Relaxed structures: Fm-3m ZrN(100) on Im-3m Nb(100)

1 cell of ZrN(100) on 1 of Nb(100), with [01-1] along [001]; the film is strained by +1.7% and +1.7% in the plane and −0.4% along its normal. The learned potential PET-MAD placed the film on the substrate, for up to three pairs of terminations. DFT then relaxed up to 6 Å on each side of the interface, with the rest of the substrate held and the rest of the film rigid, and the same atoms of each slab alone.

The strained slab of Fm-3m ZrN(100) alone (6 N and 6 Zr atoms), relaxed in r2SCAN+rVV10:
12
Lattice="3.2942 0 0 0 3.2942 0 0 0 25.6" pbc="T T F"
N 0.024 0.042 7.095
Zr 1.671 1.689 7.244
Zr 0.024 0.042 9.436
N 1.671 1.69 9.358
N 0.023 0.043 11.659
Zr 1.671 1.69 11.659
Zr 0.023 0.043 13.941
N 1.671 1.69 13.941
N 0.026 0.042 16.24
Zr 1.671 1.689 16.206
Zr 0.025 0.043 18.378
N 1.675 1.691 18.564
